Relaxed crystal structures

Cu2V6O15 (C2/m), relaxed in r2SCAN:
{"group": "C2/m", "cell": {"a": 15.152, "b": 3.625, "c": 10.023, "beta": 105.76}, "sites": [["Cu", "4i", 0.5362, 0, 0.3475], ["V", "4i", 0.3316, 0, 0.0932], ["V", "4i", 0.1118, 0, 0.1172], ["V", "4i", 0.2877, 0, 0.4075], ["O", "2a", 0, 0, 0], ["O", "4i", 0.8118, 0, 0.0433], ["O", "4i", 0.6321, 0, 0.0841], ["O", "4i", 0.4321, 0, 0.2033], ["O", "4i", 0.2604, 0, 0.2226], ["O", "4i", 0.0951, 0, 0.2739], ["O", "4i", 0.2436, 0, 0.575], ["O", "4i", 0.3996, 0, 0.4661]]}

CuV8O20 (Pmm2), relaxed in r2SCAN:
{"group": "Pmm2", "cell": {"a": 11.335, "b": 7.085, "c": 4.645}, "sites": [["Cu", "1a", 0, 0, 0.4421], ["V", "4i", 0.1471, 0.2444, 0.8911], ["V", "2e", 0.3507, 0, 0.1165], ["V", "2f", 0.3486, 0.5, 0.0972], ["O", "4i", 0.1235, 0.2038, 0.5543], ["O", "4i", 0.3179, 0.2472, -0.0036], ["O", "2g", 0, 0.2531, 0.0252], ["O", "2e", 0.3553, 0, 0.4545], ["O", "2f", 0.3454, 0.5, 0.436], ["O", "2e", 0.175, 0, 1.0276], ["O", "2f", 0.1804, 0.5, 0.9545], ["O", "1c", 0.5, 0, 1.005], ["O", "1d", 0.5, 0.5, 0.9999]]}

CuV4O10 (C2), relaxed in r2SCAN:
{"group": "C2", "cell": {"a": 11.586, "b": 3.644, "c": 9.568, "beta": 113.72}, "sites": [["Cu", "2a", 0, 0, 0], ["V", "4c", 0.0098, 0.2575, 0.3313], ["V", "4c", 0.2113, 0.7613, 0.3304], ["O", "4c", 0.0523, 0.2488, 0.8538], ["O", "4c", 0.055, 0.7595, 0.3656], ["O", "4c", 0.1168, 0.2592, 0.6106], ["O", "4c", 0.1545, 0.7748, 0.1461], ["O", "4c", 0.1999, 0.2601, 0.3795]]}

CuV12O30 (C2/m), relaxed in r2SCAN:
{"group": "C2/m", "cell": {"a": 11.57, "b": 10.8, "c": 9.104, "beta": 108.66}, "sites": [["Cu", "2a", 0, 0, 0], ["V", "4i", 0.2286, 0, 0.3241], ["V", "8j", 0.2249, 0.3317, 0.3121], ["V", "4i", 0.5172, 0, 0.3079], ["V", "8j", 0.5214, 0.3369, 0.3235], ["O", "4i", 0.0722, 0, 0.3757], ["O", "8j", 0.0626, 0.3319, 0.3439], ["O", "4i", 0.3914, 0, 0.3849], ["O", "8j", 0.3917, 0.3314, 0.3878], ["O", "4i", 0.7032, 0, 0.3558], ["O", "8j", 0.7079, 0.3342, 0.3718], ["O", "4i", 0.4544, 0, 0.129], ["O", "8j", 0.4684, 0.3584, 0.1399], ["O", "4i", 0.18, 0, 0.1386], ["O", "8j", 0.1969, 0.3257, 0.1331]]}

CuV8O20 (P2/m), relaxed in r2SCAN:
{"group": "P2/m", "cell": {"a": 11.57, "b": 3.612, "c": 9.158, "beta": 110.46}, "sites": [["Cu", "1a", 0, 0, 0], ["V", "2m", 0.2231, 0, 0.3249], ["V", "2n", 0.7192, 0.5, 0.314], ["V", "2m", 0.514, 0, 0.3115], ["V", "2n", 0.0188, 0.5, 0.3278], ["O", "2m", 0.0629, 0, 0.3626], ["O", "2n", 0.56, 0.5, 0.3514], ["O", "2m", 0.3866, 0, 0.3829], ["O", "2n", 0.8896, 0.5, 0.3883], ["O", "2m", 0.7027, 0, 0.3656], ["O", "2n", 0.2057, 0.5, 0.3754], ["O", "2m", 0.4505, 0, 0.131], ["O", "2n", 0.9666, 0.5, 0.1383], ["O", "2m", 0.1691, 0, 0.1364], ["O", "2n", 0.6871, 0.5, 0.1341]]}

CuV8O20 (C2), relaxed in r2SCAN:
{"group": "C2", "cell": {"a": 11.588, "b": 3.618, "c": 18.819, "beta": 111.25}, "sites": [["Cu", "2a", 0, 0.0158, 0], ["V", "4c", -0.0026, 0.2576, 0.1667], ["V", "4c", 0.1991, 0.7615, 0.1642], ["V", "4c", 0.9694, 0.2599, 0.3417], ["V", "4c", 0.7613, 0.76, 0.3414], ["O", "4c", 0.9426, 0.2487, 0.0742], ["O", "4c", 0.0431, 0.7596, 0.1844], ["O", "4c", 0.8675, 0.2594, 0.1944], ["O", "4c", 0.1482, 0.7743, 0.0722], ["O", "4c", 0.1862, 0.2601, 0.1892], ["O", "4c", 0.0365, 0.2599, 0.4299], ["O", "4c", 0.9209, 0.7599, 0.3238], ["O", "4c", 0.093, 0.2599, 0.3048], ["O", "4c", 0.7984, 0.76, 0.4296], ["O", "4c", 0.7818, 0.2599, 0.3179]]}

CuV8O20 (Amm2), relaxed in r2SCAN:
{"group": "Amm2", "cell": {"a": 11.435, "b": 7.052, "c": 9.013}, "sites": [["Cu", "2a", 0, 0, 0], ["V", "4c", 0.35, 0, 0.3653], ["V", "4c", 0.3511, 0, 0.8443], ["V", "8f", 0.1467, 0.2425, 0.2504], ["O", "2b", 0.5, 0, 0.3154], ["O", "2b", 0.5, 0, 0.7897], ["O", "4c", 0.1697, 0, 0.3256], ["O", "4c", 0.1846, 0, 0.7793], ["O", "4c", 0.35, 0, 0.5402], ["O", "4c", 0.3542, 0, 0.0185], ["O", "4d", 0, 0.2214, 0.8165], ["O", "8f", 0.1253, 0.1989, 0.0773], ["O", "8f", 0.3174, 0.243, 0.2988]]}

CuV6O15 (Fmm2), relaxed in r2SCAN:
{"group": "Fmm2", "cell": {"a": 21.193, "b": 22.774, "c": 9.491}, "sites": [["Cu", "8d", 0.0668, 0, 0], ["Cu", "8d", 0.1763, 0, 0.4711], ["V", "8c", 0, 0.174, 0.1537], ["V", "8c", 0, 0.1772, 0.6084], ["V", "16e", 0.0815, 0.0747, 0.7091], ["V", "16e", 0.0867, 0.0757, 0.2567], ["V", "16e", 0.1652, 0.175, 0.1262], ["V", "16e", 0.168, 0.1758, 0.621], ["V", "16e", 0.2482, 0.0733, 0.2231], ["O", "8c", 0, 0.088, 0.6422], ["O", "8c", 0, 0.0921, 0.2343], ["O", "8c", 0, 0.1672, 0.9892], ["O", "8c", 0, 0.1846, 0.443], ["O", "8c", 0, 0.249, 0.6806], ["O", "8d", 0.0769, 0, 0.1943], ["O", "8d", 0.0882, 0, 0.6567], ["O", "8d", 0.2408, 0, 0.6526], ["O", "16e", 0.0726, 0.0645, 0.8772], ["O", "16e", 0.0826, 0.1604, 0.6642], ["O", "16e", 0.0857, 0.1592, 0.2021], ["O", "16e", 0.1066, 0.0635, 0.4183], ["O", "16e", 0.1607, 0.1754, 0.9608], ["O", "16e", 0.1657, 0.0849, 0.1684], ["O", "16e", 0.1671, 0.092, 0.6819], ["O", "16e", 0.1677, 0.25, 0.1764], ["O", "16e", 0.1712, 0.1779, 0.4557], ["O", "16e", 0.2403, 0.0618, 0.3893], ["O", "16e", 0.2481, 0.1584, 0.178]]}

CuV8O20 (Amm2), relaxed in r2SCAN:
{"group": "Amm2", "cell": {"a": 11.483, "b": 7.055, "c": 9.303}, "sites": [["Cu", "2a", 0, 0, 0.0119], ["V", "4c", 0.1569, 0, 0.2561], ["V", "4c", 0.1469, 0, 0.7126], ["V", "8f", 0.3519, 0.2467, 0.1249], ["O", "2a", 0, 0, 0.2127], ["O", "2a", 0, 0, 0.656], ["O", "4c", 0.1571, 0, 0.4264], ["O", "4c", 0.1254, 0, 0.8849], ["O", "4c", 0.3233, 0, 0.1918], ["O", "4c", 0.3184, 0, 0.6685], ["O", "8f", 0.3544, 0.2312, 0.9565], ["O", "8f", 0.1805, 0.2457, 0.1782], ["O", "4e", 0.5, 0.2546, 0.1787]]}

CuV8O20 (P-1), relaxed in r2SCAN:
{"group": "P-1", "cell": {"a": 6.061, "b": 7.207, "c": 9.109, "alpha": 89.7, "beta": 72.27, "gamma": 72.64}, "sites": [["Cu", "1a", 0, 0, 0], ["V", "2i", 0.0391, 0.2351, 0.6779], ["V", "2i", 0.043, 0.7433, 0.6808], ["V", "2i", 0.4485, 0.3856, 0.6868], ["V", "2i", 0.4537, 0.8856, 0.6751], ["O", "2i", 0.064, 0.1967, 0.1362], ["O", "2i", 0.068, 0.7724, 0.139], ["O", "2i", 0.1185, 0.4686, 0.6627], ["O", "2i", 0.1409, 0.9651, 0.6262], ["O", "2i", 0.2175, 0.2007, 0.3842], ["O", "2i", 0.217, 0.6921, 0.3889], ["O", "2i", 0.3607, 0.9127, 0.8603], ["O", "2i", 0.3949, 0.3927, 0.8656], ["O", "2i", 0.4118, 0.6441, 0.6335], ["O", "2i", 0.4154, 0.1475, 0.6261]]}
